Relaxed surfaces of HfN2Be (P3m1)

Miller indices refer to the conventional cell with roughly a = 3.1 Å, c = 4.7 Å. A slab's termination, or an adsorbate's site, needn't be the most stable one. Unless it was free, the lattice is the bulk crystal's, which may come from another functional.

A (01-11) slab (14 Be, 14 Hf and 28 N atoms), relaxed in r2SCAN with the first 30 atoms held:
56
Lattice="5.7836 0 0 1.7084 6.0501 0 0 0 31.6209" pbc="T T F"
Hf 3.345 2.322 11.736
Hf 4.199 5.347 11.736
N 4.51 0.36 11.849
N 5.364 3.385 11.849
Be 6.036 1.562 12.249
Be 6.89 4.587 12.249
N 3.331 2.326 13.825
N 4.185 5.351 13.825
Hf 4.199 0.447 14.111
Hf 5.053 3.472 14.111
N 0.434 1.511 14.224
N 1.288 4.536 14.224
Be 1.961 2.713 14.623
Be 2.815 5.738 14.623
N 4.185 0.451 16.2
N 5.039 3.476 16.2
Hf 5.908 1.598 16.485
Hf 6.762 4.623 16.485
N 2.143 2.661 16.598
N 2.997 5.686 16.598
Be 2.815 0.838 16.998
Be 3.669 3.863 16.998
N 5.893 1.602 18.574
N 6.747 4.627 18.574
Hf 1.832 2.749 18.859
Hf 2.686 5.774 18.859
N 2.997 0.787 18.972
N 3.851 3.812 18.972
Be 4.523 1.989 19.372
Be 5.378 5.014 19.372
Be 6.072 4.818 8.863
N 6.576 3.209 9.034
N 7.344 5.95 9
Hf 1.531 1.169 9.319
Hf 2.674 4.139 9.332
N 4.591 5.422 9.409
N 3.75 2.246 9.599
Be 4.348 0.627 9.843
Be 5.263 3.061 10.04
N 1.564 1.185 11.325
N 2.471 4.216 11.347
N 1.804 2.81 20.905
N 2.65 5.739 20.91
Hf 3.57 3.889 21.248
N 4.635 1.907 21.277
N 5.531 4.981 21.301
Hf 2.569 0.934 21.389
Be 6.336 3.412 21.735
Be 7.007 5.98 21.676
N 3.542 3.858 23.34
N 2.886 0.945 23.37
Hf 4.79 1.884 23.355
N 6.393 3.306 23.446
N 7.182 5.946 23.43
Be 1.966 4.331 23.578
Hf 5.237 5.081 23.578

A (11-20) slab (7 Be, 7 Hf and 14 N atoms), relaxed in r2SCAN:
28
Lattice="4.8549 0 0 0 5.4444 0 0 0 24.43" pbc="T T F"
N 3.789 1.737 7.347
Be 2.563 2.713 7.389
N 1.391 3.765 7.626
Hf 4.851 5.416 7.556
Be 2.129 4.736 8.808
N 3.74 4.458 8.918
Hf 4.853 2.617 8.976
N 1.148 0.731 9.073
N 3.622 1.695 10.556
Hf 4.657 5.331 10.661
Be 1.999 1.805 10.783
N 1.164 3.419 10.759
N 1.144 0.801 12.215
Hf 4.55 2.596 12.215
Be 1.938 4.215 12.215
N 3.575 4.434 12.215
Be 1.999 1.805 13.647
N 1.164 3.419 13.671
Hf 4.657 5.331 13.769
N 3.622 1.695 13.874
N 1.148 0.731 15.357
Hf 4.853 2.617 15.454
N 3.74 4.458 15.512
Be 2.129 4.736 15.622
N 1.391 3.765 16.804
Hf 4.851 5.416 16.874
Be 2.563 2.713 17.041
N 3.789 1.737 17.083

A (01-11) slab (7 Be, 7 Hf and 14 N atoms), relaxed in r2SCAN with the first 12 atoms held:
28
Lattice="3.1433 0 0 -1.5717 5.566 0 0 0 30.0447" pbc="T T F"
N 1.572 1.242 12.249
Hf 0 2.588 12.534
N 1.572 4.242 12.647
Be 0 5.385 13.047
N 0 2.573 14.623
Hf 1.572 3.92 14.909
N 1.572 0.007 15.022
Be 0 1.15 15.421
N 1.572 3.905 16.998
Hf 0 5.251 17.283
N 0 1.339 17.396
Be 1.572 2.481 17.796
N 0.013 4.131 7.307
Be -0.117 2.573 7.595
Hf 1.589 5.362 7.727
N 1.61 1.551 7.815
N -1.551 5.518 9.798
Hf 1.582 1.397 10.044
N 0.037 2.969 10.431
Be 1.499 4.124 10.688
N -0.001 5.261 19.417
Hf 0.001 1.034 19.616
N 1.575 2.699 19.829
Be -0.005 3.833 20.159
N -0.001 1.046 21.853
Hf 1.57 2.463 21.897
N 0.002 4.049 22.015
Be 1.56 5.022 22.079

A (01-11) slab (7 Be, 7 Hf and 14 N atoms), relaxed in r2SCAN with the first 12 atoms held:
28
Lattice="3.1433 0 0 -1.5717 5.566 0 0 0 30.0447" pbc="T T F"
N 1.572 1.242 12.249
Hf 0 2.588 12.534
N 1.572 4.242 12.647
Be 0 5.385 13.047
N 0 2.573 14.623
Hf 1.572 3.92 14.909
N 1.572 0.007 15.022
Be 0 1.15 15.421
N 1.572 3.905 16.998
Hf 0 5.251 17.283
N 0 1.339 17.396
Be 1.572 2.481 17.796
N -0.002 4.131 7.317
Be -0.04 2.559 7.62
Hf 1.57 5.36 7.729
N 1.583 1.565 7.819
N 1.575 5.514 9.793
Hf 1.572 1.386 10.052
N 0.007 2.968 10.429
Be 1.558 4.108 10.674
N 0 5.275 19.428
Hf 0 1.032 19.619
N 1.571 2.701 19.828
Be 0.001 3.843 20.168
N 0 1.058 21.883
Hf 1.573 2.467 21.908
N 0.001 4.045 22.016
Be 1.568 5.036 22.085

A (01-12) slab (7 Be, 7 Hf and 14 N atoms), relaxed in r2SCAN with the first 12 atoms held:
28
Lattice="3.1433 0 0 0 7.2946 0 0 0 26.4703" pbc="T T F"
N 1.572 5.607 11.123
Be 0 6.818 11.13
Hf 0 4.007 11.555
N 1.572 2.641 11.723
N 0 0.344 12.935
Be 1.572 1.555 12.941
Hf 1.572 6.038 13.367
N 0 4.673 13.535
N 1.572 2.376 14.747
Be 0 3.586 14.753
Hf 0 0.775 15.178
N 1.572 6.704 15.347
N 1.572 1.671 7.59
Be 0 2.516 7.751
N 1.572 5.842 7.938
Hf 0 7.091 7.881
Be 1.572 4.572 8.941
N 0 3.507 9.187
N 0 0.506 9.836
Hf 1.572 1.861 9.788
N 0 4.386 16.609
Be 1.572 5.591 16.553
Hf 1.572 2.751 17.123
N 0 1.394 17.187
Be 0 0.033 18.009
N 1.572 6.422 18.221
Hf 0 4.854 18.694
N 1.572 3.592 18.973

A (01-13) slab (8 Be, 8 Hf and 16 N atoms), relaxed in r2SCAN with the first 12 atoms held:
32
Lattice="3.1433 0 0 -1.5717 9.5007 0 0 0 26.1167" pbc="T T F"
Hf 0 4.636 11.236
Be 0 0.154 11.673
N 1.572 3.328 11.661
N 0 8.465 11.898
Hf 1.572 6.976 12.627
Be 1.572 2.494 13.064
N 0 5.668 13.052
N 0 1.304 13.289
Hf 0 9.316 14.018
N 1.572 8.007 14.444
Be 0 4.834 14.455
N 1.572 3.644 14.68
N 1.572 1.665 7.809
Be 0 2.515 7.832
Hf 1.572 9.338 8.357
N 0 8.119 8.613
N 0 3.795 8.982
Be 1.572 4.707 9.062
Be 0 7.034 9.82
Hf 1.572 2.12 9.973
N 0 0.843 10.173
N 1.572 5.975 10.178
Hf 0 2.212 15.525
N 1.572 0.82 15.796
Be 1.572 7.109 15.87
N 0 6.027 16.093
Be 0 9.175 16.914
Hf 1.572 4.452 17.045
N 0 3.191 17.24
N 1.572 8.333 17.279
Hf 0 6.884 18.074
N 1.572 5.732 18.622
